Relaxed structures from a DFT study of the Al vacancy on Lu-terminated C15 Al2Lu(100)

They can include metastable forms and reference structures, such as a clean host or a free molecule. Learned potentials proposed many of the starting structures, and made any amorphous part.

A slab (Al39Lu24), relaxed in r2SCAN with the first 28 atoms held:
63
Lattice="10.8946 0 0 0 10.8946 0 0 0 25" pbc="T T F"
Lu 0 2.724 6.5
Lu 5.447 2.724 6.5
Lu 0 8.171 6.5
Lu 5.447 8.171 6.5
Al 2.724 1.362 7.463
Al 8.171 1.362 7.463
Al 2.724 4.085 7.463
Al 8.171 4.085 7.463
Al 2.724 6.809 7.463
Al 8.171 6.809 7.463
Al 2.724 9.533 7.463
Al 8.171 9.533 7.463
Lu 0 0 8.426
Lu 5.447 0 8.426
Lu 0 5.447 8.426
Lu 5.447 5.447 8.426
Al 1.362 2.724 9.389
Al 4.085 2.724 9.389
Al 6.809 2.724 9.389
Al 9.533 2.724 9.389
Al 1.362 8.171 9.389
Al 4.085 8.171 9.389
Al 6.809 8.171 9.389
Al 9.533 8.171 9.389
Lu 2.724 0 10.352
Lu 8.171 0 10.352
Lu 2.724 5.447 10.352
Lu 8.171 5.447 10.352
Al 0.002 1.352 11.316
Al 5.435 1.353 11.308
Al 0 4.091 11.316
Al 5.451 4.081 11.317
Al 5.46 6.802 11.307
Al 10.891 6.824 11.328
Al 5.43 9.54 11.311
Al 0.022 9.541 11.353
Lu 2.712 2.715 12.328
Lu 8.175 2.716 12.266
Lu 2.723 8.178 12.26
Lu 8.205 8.171 12.274
Al 1.363 5.485 13.239
Al 4.077 5.467 13.229
Al 6.802 10.87 13.203
Al 1.39 0.013 13.309
Al 4.083 0.025 13.311
Al 6.837 5.427 13.269
Al 9.531 5.45 13.276
Al 9.507 10.892 13.252
Lu 10.844 2.72 14.133
Lu 5.489 8.115 14.104
Lu 5.443 2.707 14.177
Lu 0.017 8.228 14.237
Al 8.075 1.359 15.136
Al 8.079 9.491 15.142
Al 2.695 4.132 15.194
Al 2.715 6.83 15.216
Al 2.87 9.398 15.219
Al 8.194 4.011 15.264
Al 8.212 6.852 15.275
Lu 2.646 1.363 15.692
Lu 0.006 5.406 16.012
Lu 5.445 5.415 16.011
Lu 5.541 10.79 16.023

A slab (Al39Lu24), relaxed in r2SCAN with the first 28 atoms held:
63
Lattice="10.8946 0 0 0 10.8946 0 0 0 25" pbc="T T F"
Lu 0 2.724 6.5
Lu 5.447 2.724 6.5
Lu 0 8.171 6.5
Lu 5.447 8.171 6.5
Al 2.724 1.362 7.463
Al 8.171 1.362 7.463
Al 2.724 4.085 7.463
Al 8.171 4.085 7.463
Al 2.724 6.809 7.463
Al 8.171 6.809 7.463
Al 2.724 9.533 7.463
Al 8.171 9.533 7.463
Lu 0 0 8.426
Lu 5.447 0 8.426
Lu 0 5.447 8.426
Lu 5.447 5.447 8.426
Al 1.362 2.724 9.389
Al 4.085 2.724 9.389
Al 6.809 2.724 9.389
Al 9.533 2.724 9.389
Al 1.362 8.171 9.389
Al 4.085 8.171 9.389
Al 6.809 8.171 9.389
Al 9.533 8.171 9.389
Lu 2.724 0 10.352
Lu 8.171 0 10.352
Lu 2.724 5.447 10.352
Lu 8.171 5.447 10.352
Al 0.001 1.353 11.308
Al 5.447 1.353 11.308
Al 0.001 4.093 11.302
Al 5.446 4.093 11.302
Al 0.001 6.812 11.32
Al 5.446 6.812 11.32
Al 0.015 9.537 11.333
Al 5.433 9.537 11.333
Lu 8.171 2.72 12.228
Lu 2.724 2.703 12.285
Lu 2.724 8.174 12.277
Lu 8.171 8.162 12.268
Al 1.383 0.022 13.313
Al 4.065 0.022 13.313
Al 1.381 5.431 13.257
Al 4.066 5.43 13.256
Al 6.812 5.453 13.262
Al 9.53 5.453 13.262
Al 6.817 10.883 13.258
Al 9.525 10.883 13.258
Lu 5.521 2.741 14.098
Lu 10.821 2.741 14.098
Lu 5.461 8.166 14.184
Lu 10.881 8.166 14.184
Al 8.171 1.403 15.198
Al 2.724 3.921 15.238
Al 8.171 4.037 15.211
Al 2.724 6.787 15.222
Al 8.171 6.835 15.251
Al 2.724 9.468 15.285
Al 8.171 9.486 15.255
Lu 5.492 0.023 16
Lu 10.85 0.023 16
Lu 0.018 5.371 15.996
Lu 5.429 5.37 15.996
